Relaxed surfaces of Pr2O3 (P-3m1)

Miller indices refer to the conventional cell with roughly a = 3.9 Å, c = 6.1 Å. A slab's termination, or an adsorbate's site, needn't be the most stable one. Unless it was free, the lattice is the bulk crystal's, which may come from another functional.

A (0001) slab (6 O and 4 Pr atoms), relaxed in r2SCAN:
10
Lattice="3.8947 0 0 -1.9474 3.3729 0 0 0 25.9629" pbc="T T F"
O 0 2.249 7.788
Pr 1.947 1.124 8.425
O 0 0 9.95
Pr 0 2.249 11.445
O 1.947 1.124 12.098
O 0 2.249 13.865
Pr 1.947 1.124 14.517
O 0 0 16.013
Pr 0 2.249 17.538
O 1.947 1.124 18.175

A (0001) slab with H added as an adsorbate (1 H, 18 O and 12 Pr atoms, net moment 1 μB), relaxed in r2SCAN with the first 15 atoms held:
31
Lattice="0 6.7459 0 -5.8421 3.3729 0 0 0 25.9629" pbc="T T F"
O -3.895 2.249 6.538
O 0 2.249 6.538
O -1.947 5.622 6.538
Pr -1.947 1.124 7.175
Pr -3.895 4.497 7.175
Pr 0 4.497 7.175
O 0 0 8.7
O -1.947 3.373 8.7
O -3.895 6.746 8.7
Pr -3.895 2.249 10.195
Pr 0 2.249 10.195
Pr -1.947 5.622 10.195
O -1.947 1.124 10.848
O -3.895 4.497 10.848
O 0 4.497 10.848
O -3.909 2.258 12.635
O -5.816 5.636 12.592
O -1.947 5.604 12.636
Pr -1.929 1.136 13.285
Pr -3.906 4.493 13.274
Pr -0.009 4.489 13.274
O -2.046 3.367 14.837
O -0.057 6.662 14.841
O -3.579 6.933 14.893
Pr -1.956 5.54 16.234
Pr -3.967 9.02 16.233
Pr -5.798 5.642 16.42
O -3.884 4.49 16.916
O -0.002 4.507 16.918
O -2.033 7.82 17.314
H -1.853 1.187 18.256

A (0001) slab with H added as an adsorbate (1 H, 18 O and 12 Pr atoms, net moment 1 μB), relaxed in r2SCAN with the first 15 atoms held:
31
Lattice="0 6.7459 0 -5.8421 3.3729 0 0 0 25.9629" pbc="T T F"
O -3.895 2.249 6.538
O 0 2.249 6.538
O -1.947 5.622 6.538
Pr -1.947 1.124 7.175
Pr -3.895 4.497 7.175
Pr 0 4.497 7.175
O 0 0 8.7
O -1.947 3.373 8.7
O -3.895 6.746 8.7
Pr -3.895 2.249 10.195
Pr 0 2.249 10.195
Pr -1.947 5.622 10.195
O -1.947 1.124 10.848
O -3.895 4.497 10.848
O 0 4.497 10.848
O -3.9 2.273 12.616
O -5.824 5.606 12.616
O -1.958 5.616 12.615
Pr -1.957 1.131 13.264
Pr -3.883 4.504 13.282
Pr -5.841 7.859 13.264
O -1.876 3.326 14.749
O -3.899 6.834 14.749
O -0.083 6.698 14.797
Pr -0.074 2.249 16.297
Pr -1.872 5.666 16.295
Pr -3.931 8.931 16.296
O -3.855 4.521 16.75
O -0.017 4.452 16.963
O -1.995 7.879 16.964
H -4.953 3.886 17.981

A (0001) slab (18 O and 12 Pr atoms), relaxed in r2SCAN with the first 15 atoms held:
30
Lattice="0 6.7459 0 -5.8421 3.3729 0 0 0 25.9629" pbc="T T F"
O -3.895 2.249 6.538
O 0 2.249 6.538
O -1.947 5.622 6.538
Pr -1.947 1.124 7.175
Pr -3.895 4.497 7.175
Pr 0 4.497 7.175
O 0 0 8.7
O -1.947 3.373 8.7
O -3.895 6.746 8.7
Pr -3.895 2.249 10.195
Pr 0 2.249 10.195
Pr -1.947 5.622 10.195
O -1.947 1.124 10.848
O -3.895 4.497 10.848
O 0 4.497 10.848
O -0.002 2.248 12.615
O -1.949 5.621 12.616
O -3.896 8.994 12.616
Pr -3.896 4.497 13.269
Pr -0.001 4.496 13.269
Pr -1.95 7.869 13.269
O -1.948 3.375 14.763
O -3.896 6.746 14.761
O 0.001 6.744 14.763
Pr -0.001 2.248 16.287
Pr -1.948 5.62 16.286
Pr -3.896 8.994 16.286
O -3.896 4.497 16.922
O -0.001 4.496 16.923
O -1.948 7.87 16.921
